Relaxed surfaces of TiZn (Pm-3m)

Miller indices refer to the conventional cell with roughly a = 3.1 Å. A slab's termination, or an adsorbate's site, needn't be the most stable one. Unless it was free, the lattice is the bulk crystal's, which may come from another functional.

A (100) slab (5 Ti and 5 Zn atoms), relaxed in r2SCAN with the first 4 atoms held:
10
Lattice="3.1214 0 0 0 3.1214 0 0 0 28.7464" pbc="T T F"
Ti 0 0 12.032
Zn 1.561 1.561 13.593
Ti 0 0 15.154
Zn 1.561 1.561 16.714
Zn 1.561 1.561 7.283
Ti 0 0 8.825
Zn 1.561 1.561 10.452
Ti 0 0 18.277
Zn 1.561 1.561 19.862
Ti 0 0 21.347

A (110) slab (7 Ti and 7 Zn atoms), relaxed in r2SCAN:
14
Lattice="3.1214 0 0 0 4.4144 0 0 0 27.9431" pbc="T T F"
Zn 1.561 2.207 7.309
Ti 0 0 7.381
Ti 0 2.207 9.526
Zn 1.561 0 9.58
Zn 1.561 2.207 11.748
Ti 0 0 11.767
Zn 1.561 0 13.972
Ti 0 2.207 13.972
Ti 0 0 16.176
Zn 1.561 2.207 16.195
Zn 1.561 0 18.363
Ti 0 2.207 18.418
Ti 0 0 20.562
Zn 1.561 2.207 20.634

A (211) slab (12 Ti and 12 Zn atoms), relaxed in r2SCAN with the first 8 atoms held:
24
Lattice="4.4144 0 0 0 5.4065 0 0 0 28.7175" pbc="T T F"
Zn 0 0.901 12.447
Ti 0 3.604 12.447
Ti 2.207 1.802 13.722
Zn 2.207 4.505 13.722
Ti 0 0 14.996
Zn 0 2.703 14.996
Zn 2.207 0.901 16.27
Ti 2.207 3.604 16.27
Zn 0 2.702 7.482
Ti 0 5.382 7.543
Zn 2.207 1.143 8.341
Ti 2.207 3.789 8.571
Ti 0 1.69 9.891
Zn 0 4.384 9.968
Ti 2.207 0.038 11.116
Zn 2.207 2.743 11.121
Ti 0 1.764 17.601
Zn 0 4.466 17.597
Zn 2.207 2.824 18.75
Ti 2.207 0.112 18.826
Ti 0 3.419 20.147
Zn 0 0.659 20.376
Ti 2.207 1.827 21.174
Zn 2.207 4.506 21.235

A (210) slab (22 Ti and 22 Zn atoms), relaxed in r2SCAN:
44
Lattice="3.1214 0 0 0 13.9594 0 0 0 30.0554" pbc="T T F"
Zn 1.561 13.151 7.337
Ti 0 1.292 8.237
Ti 0 8.404 8.298
Zn 1.561 10.559 8.468
Zn 1.561 3.473 8.579
Ti 0 5.539 9.34
Ti 0 12.544 9.374
Zn 1.561 0.625 10.314
Zn 1.561 7.58 10.251
Ti 0 9.799 10.73
Ti 0 2.826 10.752
Zn 1.561 4.942 11.45
Zn 1.561 11.894 11.512
Ti 0 6.984 12.315
Ti 0 13.938 12.361
Zn 1.561 2.118 12.886
Zn 1.561 9.096 12.876
Ti 0 4.21 13.54
Ti 0 11.167 13.592
Zn 1.561 6.251 14.39
Zn 1.561 13.211 14.445
Ti 0 1.396 15.028
Ti 0 8.376 15.028
Zn 1.561 3.54 15.61
Zn 1.561 10.501 15.666
Ti 0 5.585 16.464
Ti 0 12.541 16.515
Zn 1.561 0.674 17.17
Zn 1.561 7.655 17.179
Ti 0 2.814 17.695
Ti 0 9.767 17.741
Zn 1.561 4.857 18.543
Zn 1.561 11.81 18.605
Ti 0 6.952 19.326
Ti 0 13.926 19.303
Zn 1.561 2.167 19.741
Zn 1.561 9.171 19.804
Ti 0 4.207 20.682
Ti 0 11.212 20.715
Zn 1.561 13.279 21.477
Zn 1.561 6.192 21.588
Ti 0 1.5 21.818
Ti 0 8.348 21.757
Zn 1.561 3.601 22.719

A (310) slab (15 Ti and 15 Zn atoms), relaxed in r2SCAN:
30
Lattice="3.1214 0 0 0 9.8708 0 0 0 28.5191" pbc="T T F"
Zn 1.561 4.854 7.234
Ti 0 9.848 7.667
Zn 1.561 2.12 8.087
Ti 0 6.833 8.346
Ti 0 4.006 9.182
Zn 1.561 8.756 9.472
Ti 0 1.027 10.211
Zn 1.561 5.918 10.335
Zn 1.561 3.029 11.199
Ti 0 7.855 11.427
Zn 1.561 0.026 12.237
Ti 0 4.938 12.298
Ti 0 2.019 13.17
Zn 1.561 6.853 13.396
Zn 1.561 3.948 14.26
Ti 0 8.884 14.26
Zn 1.561 1.044 15.123
Ti 0 5.878 15.349
Ti 0 2.959 16.221
Zn 1.561 7.871 16.282
Ti 0 0.042 17.092
Zn 1.561 4.868 17.32
Zn 1.561 1.978 18.184
Ti 0 6.869 18.309
Zn 1.561 9.011 19.047
Ti 0 3.89 19.337
Ti 0 1.063 20.173
Zn 1.561 5.777 20.432
Ti 0 7.92 20.852
Zn 1.561 3.043 21.286

A (111) slab (18 Ti and 18 Zn atoms), relaxed in r2SCAN:
36
Lattice="4.4144 0 0 0 7.6459 0 0 0 30.9194" pbc="T T F"
Ti 0 7.491 7.659
Zn 2.207 6.124 8.138
Zn 0 2.453 8.356
Ti 2.207 1.079 9.069
Ti 0 5.089 9.282
Zn 2.207 3.686 9.666
Zn 0 0.034 10.239
Ti 0 2.628 10.945
Ti 2.207 6.252 10.876
Zn 2.207 1.2 11.793
Zn 0 5.154 11.962
Ti 2.207 3.788 12.662
Ti 0 0.032 12.829
Zn 2.207 6.336 13.618
Zn 0 2.587 13.65
Ti 2.207 1.273 14.553
Ti 0 5.102 14.595
Zn 0 0 15.46
Zn 2.207 3.823 15.46
Ti 0 2.543 16.324
Ti 2.207 6.373 16.366
Zn 2.207 1.31 17.301
Zn 0 5.059 17.269
Ti 0 7.614 18.091
Ti 2.207 3.858 18.257
Zn 0 2.492 18.957
Zn 2.207 6.446 19.126
Ti 2.207 1.394 20.043
Ti 0 5.018 19.974
Zn 0 7.612 20.68
Zn 2.207 3.96 21.253
Ti 0 2.557 21.638
Ti 2.207 6.567 21.851
Zn 0 5.193 22.563
Zn 2.207 1.522 22.781
Ti 0 0.155 23.26

A (221) slab (30 Ti and 30 Zn atoms), relaxed in r2SCAN:
60
Lattice="6.9797 0 0 -2.7919 8.3756 0 0 0 30.3071" pbc="T T F"
Ti 0.006 0.03 7.692
Zn 0.685 2.657 7.906
Zn -0.65 6.795 7.986
Ti 2.671 1.001 8.375
Ti 1.499 5.2 8.58
Zn 1.898 7.739 8.68
Zn 3.536 3.513 8.867
Ti 5.571 1.793 9.429
Ti 4.111 6.14 9.435
Zn -0.832 4.404 9.506
Zn 0.782 0.27 10.138
Ti 1.333 2.899 10.433
Ti 0.013 6.879 10.501
Zn 3.398 1.168 10.973
Zn 2.166 5.345 11.137
Ti 4.277 3.711 11.415
Ti 2.737 7.93 11.434
Zn -0.67 2.045 12.04
Zn 4.821 6.31 12.053
Ti -0.041 4.642 12.464
Ti 1.422 0.464 12.634
Zn 2.135 3.067 13.014
Zn 0.723 7.183 13.094
Ti 4.183 1.388 13.591
Ti 2.805 5.59 13.671
Zn 4.879 3.939 14.046
Zn 3.466 8.146 14.094
Ti 0.02 2.34 14.605
Ti -1.395 6.508 14.642
Zn 2.094 0.698 15.154
Zn 0.698 4.886 15.154
Ti 2.791 3.264 15.665
Ti 1.376 7.432 15.702
Zn 4.909 1.625 16.213
Zn 3.496 5.832 16.261
Ti 5.571 4.182 16.636
Ti 0.005 0.008 16.716
Zn 0.673 2.589 17.213
Zn -0.739 6.704 17.293
Ti 2.766 0.932 17.673
Ti 1.437 5.129 17.844
Zn 3.555 3.462 18.255
Zn 2.066 7.726 18.267
Ti 5.638 1.842 18.873
Ti 4.099 6.061 18.892
Zn -0.77 4.426 19.17
Zn 0.79 0.228 19.334
Ti 1.383 2.893 19.806
Ti 0.063 6.873 19.874
Zn 3.405 1.126 20.169
Zn 2.228 5.368 20.801
Ti 4.264 3.632 20.872
Ti 2.805 7.979 20.878
Zn 4.839 6.259 21.44
Zn -0.502 2.033 21.627
Ti -0.103 4.572 21.727
Ti 1.517 0.395 21.932
Zn 2.046 2.977 22.321
Zn 0.711 7.115 22.401
Ti 4.181 1.366 22.615

A (100) slab (20 Ti and 20 Zn atoms), relaxed in r2SCAN:
40
Lattice="3.1214 0 0 0 12.4857 0 0 0 30.3071" pbc="T T F"
Zn 1.561 7.927 7.306
Zn 1.561 10.802 7.306
Ti 0 6.307 8.89
Ti 0 9.364 8.866
Ti 0 12.421 8.89
Ti 0 3.121 8.999
Zn 1.561 1.525 10.41
Zn 1.561 4.718 10.41
Zn 1.561 7.817 10.493
Zn 1.561 10.912 10.493
Ti 0 0.014 12.039
Ti 0 3.121 12
Ti 0 6.228 12.039
Ti 0 9.364 12.051
Zn 1.561 1.578 13.588
Zn 1.561 4.665 13.588
Zn 1.561 7.792 13.594
Zn 1.561 10.937 13.594
Ti 0 9.364 15.145
Ti 0 0 15.154
Ti 0 3.121 15.162
Ti 0 6.243 15.154
Zn 1.561 1.549 16.714
Zn 1.561 4.694 16.714
Zn 1.561 7.82 16.719
Zn 1.561 10.908 16.719
Ti 0 3.121 18.256
Ti 0 6.257 18.268
Ti 0 9.364 18.307
Ti 0 12.471 18.268
Zn 1.561 1.574 19.814
Zn 1.561 4.669 19.814
Zn 1.561 7.768 19.897
Zn 1.561 10.961 19.897
Ti 0 9.364 21.308
Ti 0 0.064 21.417
Ti 0 3.121 21.442
Ti 0 6.178 21.417
Zn 1.561 1.684 23.001
Zn 1.561 4.559 23.001
